Relaxed structures: Cmcm TlI(010) on P63/mmc MoSe2(0001)

4 cells of TlI(010) on 10 of MoSe2(0001), with [101] along [11-20]; the film is strained by +4.0% and −4.7% in the plane and +0.4% along its normal. The learned potential PET-MAD placed the film on the substrate, for up to three pairs of terminations. DFT then relaxed up to 6 Å on each side of the interface, with the rest of the substrate held and the rest of the film rigid, and the same atoms of each slab alone.

The interface (24 I, 40 Mo, 80 Se and 24 Tl atoms), relaxed in r2SCAN+rVV10:
168
Lattice="-6.6199 0 0 -1.655 -14.3326 0 0 0 56" pbc="T T F"
Se -6.615 -13.377 6.506
Se -3.305 -13.377 6.506
Se -4.96 -10.511 6.506
Se -1.65 -10.511 6.506
Se -6.615 -7.644 6.506
Se -3.305 -7.644 6.506
Se -4.96 -4.778 6.506
Se -1.65 -4.778 6.506
Se -6.615 -1.911 6.506
Se -3.305 -1.911 6.506
Mo -4.962 -12.422 8.16
Mo -1.652 -12.422 8.16
Mo -6.617 -9.556 8.16
Mo -3.307 -9.556 8.16
Mo -4.962 -6.689 8.16
Mo -1.652 -6.689 8.16
Mo -6.617 -3.823 8.16
Mo -3.307 -3.823 8.16
Mo -4.962 -0.956 8.16
Mo -1.652 -0.956 8.16
Se -6.617 -13.379 9.809
Se -3.308 -13.379 9.809
Se -4.963 -10.512 9.809
Se -1.653 -10.512 9.809
Se -6.617 -7.646 9.809
Se -3.307 -7.646 9.809
Se -4.962 -4.779 9.809
Se -1.653 -4.779 9.809
Se -6.617 -1.913 9.809
Se -3.307 -1.913 9.809
Se -4.965 -12.422 13.094
Se -1.655 -12.422 13.094
Se -6.62 -9.555 13.094
Se -3.31 -9.555 13.094
Se -4.965 -6.689 13.094
Se -1.655 -6.689 13.094
Se -6.62 -3.822 13.094
Se -3.31 -3.822 13.094
Se -4.965 -0.956 13.094
Se -1.655 -0.956 13.094
Mo -6.62 -13.377 14.753
Mo -3.31 -13.377 14.753
Mo -4.965 -10.511 14.753
Mo -1.655 -10.511 14.753
Mo -6.62 -7.644 14.753
Mo -3.31 -7.644 14.753
Mo -4.965 -4.777 14.753
Mo -1.655 -4.777 14.753
Mo -6.62 -1.911 14.753
Mo -3.31 -1.911 14.753
Se -4.965 -12.422 16.413
Se -1.655 -12.422 16.413
Se -6.62 -9.555 16.413
Se -3.31 -9.555 16.413
Se -4.965 -6.689 16.413
Se -1.655 -6.689 16.413
Se -6.62 -3.822 16.413
Se -3.31 -3.822 16.413
Se -4.965 -0.956 16.413
Se -1.655 -0.956 16.413
Se -6.62 -13.377 19.657
Se -3.31 -13.377 19.657
Se -4.965 -10.511 19.657
Se -1.655 -10.511 19.657
Se -6.62 -7.644 19.657
Se -3.31 -7.644 19.657
Se -4.965 -4.777 19.657
Se -1.655 -4.777 19.657
Se -6.62 -1.911 19.657
Se -3.31 -1.911 19.657
Mo -4.965 -12.422 21.316
Mo -1.655 -12.422 21.316
Mo -6.62 -9.555 21.316
Mo -3.31 -9.555 21.316
Mo -4.965 -6.689 21.316
Mo -1.655 -6.689 21.316
Mo -6.62 -3.822 21.316
Mo -3.31 -3.822 21.316
Mo -4.965 -0.956 21.316
Mo -1.655 -0.956 21.316
Se -6.62 -13.377 22.976
Se -3.31 -13.377 22.976
Se -4.965 -10.511 22.976
Se -1.655 -10.511 22.976
Se -6.62 -7.644 22.976
Se -3.31 -7.644 22.976
Se -4.965 -4.777 22.976
Se -1.655 -4.777 22.976
Se -6.62 -1.911 22.976
Se -3.31 -1.911 22.976
Se -4.971 -12.403 26.234
Se -1.661 -12.405 26.23
Se -4.973 -6.696 26.24
Se -1.663 -6.694 26.246
Se -6.628 -3.825 26.214
Se -3.315 -3.823 26.218
Se -4.977 -0.946 26.208
Se -1.669 -0.944 26.212
Se -6.628 -9.55 26.257
Se -3.318 -9.551 26.256
Mo -6.628 -13.377 27.878
Mo -3.314 -13.372 27.879
Mo -4.972 -10.505 27.911
Mo -1.664 -10.51 27.911
Mo -6.627 -7.637 27.909
Mo -3.32 -7.639 27.909
Mo -4.972 -4.771 27.876
Mo -1.659 -4.769 27.883
Mo -6.632 -1.907 27.861
Mo -3.326 -1.905 27.866
Se -4.971 -12.435 29.544
Se -1.657 -12.437 29.546
Se -6.622 -3.805 29.532
Se -3.316 -3.807 29.529
Se -4.984 -0.96 29.525
Se -1.669 -0.958 29.52
Se -6.63 -9.552 29.572
Se -3.318 -9.552 29.576
Se -4.973 -6.662 29.554
Se -1.665 -6.667 29.557
Tl -5.404 -11.221 32.827
Tl -1.591 -8.089 32.822
Tl -4.64 -4.138 32.823
Tl -0.613 -0.869 32.863
I -1.376 -4.527 33.195
I -3.878 -0.438 33.204
I -2.138 -11.653 33.26
I -4.856 -7.659 33.254
I -5.367 -11.327 36.122
I -1.616 -7.968 36.118
I -4.559 -4.16 36.108
I -0.736 -0.802 36.139
Tl -1.251 -4.38 36.527
Tl -4.046 -0.593 36.532
Tl -2.06 -11.521 36.578
Tl -4.923 -7.777 36.576
Tl -3.898 -13.235 39.218
Tl -6.794 -9.651 39.218
Tl -3.07 -6.068 39.218
Tl -5.966 -2.485 39.218
I -7.208 -13.231 39.673
I -3.485 -9.648 39.673
I -6.381 -6.065 39.673
I -2.657 -2.482 39.673
I -3.9 -13.232 42.555
I -6.796 -9.649 42.555
I -3.073 -6.066 42.555
I -5.969 -2.483 42.555
Tl -7.209 -13.227 43.013
Tl -3.485 -9.644 43.013
Tl -6.381 -6.061 43.013
Tl -2.657 -2.478 43.013
Tl -5.348 -11.454 45.694
Tl -1.625 -7.87 45.694
Tl -4.521 -4.287 45.694
Tl -0.797 -0.704 45.694
I -2.04 -11.441 46.131
I -4.936 -7.858 46.131
I -1.213 -4.275 46.131
I -4.109 -0.692 46.131
I -5.366 -11.425 49.02
I -1.642 -7.842 49.02
I -4.539 -4.259 49.02
I -0.815 -0.676 49.02
Tl -2.053 -11.424 49.442
Tl -4.949 -7.84 49.442
Tl -1.225 -4.257 49.442
Tl -4.121 -0.674 49.442

The strained slab of Cmcm TlI(010) alone (24 I and 24 Tl atoms), relaxed in r2SCAN+rVV10:
48
Lattice="-6.6199 0 0 -1.655 -14.3326 0 0 0 30.24" pbc="T T F"
Tl -5.416 -11.303 6.798
Tl -1.57 -7.998 6.8
Tl -4.585 -4.139 6.8
Tl -0.733 -0.831 6.8
I -2.141 -11.638 7.205
I -4.846 -7.647 7.205
I -1.309 -4.474 7.202
I -4.008 -0.48 7.205
I -5.368 -11.334 10.098
I -1.611 -7.951 10.1
I -4.544 -4.168 10.1
I -0.779 -0.786 10.1
Tl -2.064 -11.522 10.528
Tl -4.917 -7.779 10.53
Tl -1.239 -4.355 10.528
Tl -4.085 -0.613 10.531
Tl -3.892 -13.23 13.217
Tl -6.788 -9.647 13.217
Tl -3.065 -6.064 13.217
Tl -5.961 -2.48 13.217
I -7.203 -13.226 13.673
I -3.479 -9.643 13.673
I -6.376 -6.06 13.673
I -2.652 -2.477 13.673
I -3.895 -13.227 16.555
I -6.791 -9.644 16.555
I -3.067 -6.061 16.555
I -5.963 -2.478 16.555
Tl -7.203 -13.222 17.013
Tl -3.479 -9.639 17.013
Tl -6.376 -6.056 17.013
Tl -2.652 -2.473 17.013
Tl -5.343 -11.449 19.694
Tl -1.619 -7.866 19.694
Tl -4.515 -4.283 19.694
Tl -0.792 -0.699 19.694
I -2.035 -11.436 20.131
I -4.931 -7.853 20.131
I -1.207 -4.27 20.131
I -4.103 -0.687 20.131
I -5.361 -11.421 23.019
I -1.637 -7.837 23.019
I -4.533 -4.254 23.019
I -0.809 -0.671 23.019
Tl -2.047 -11.419 23.442
Tl -4.943 -7.836 23.442
Tl -1.22 -4.253 23.442
Tl -4.116 -0.67 23.442
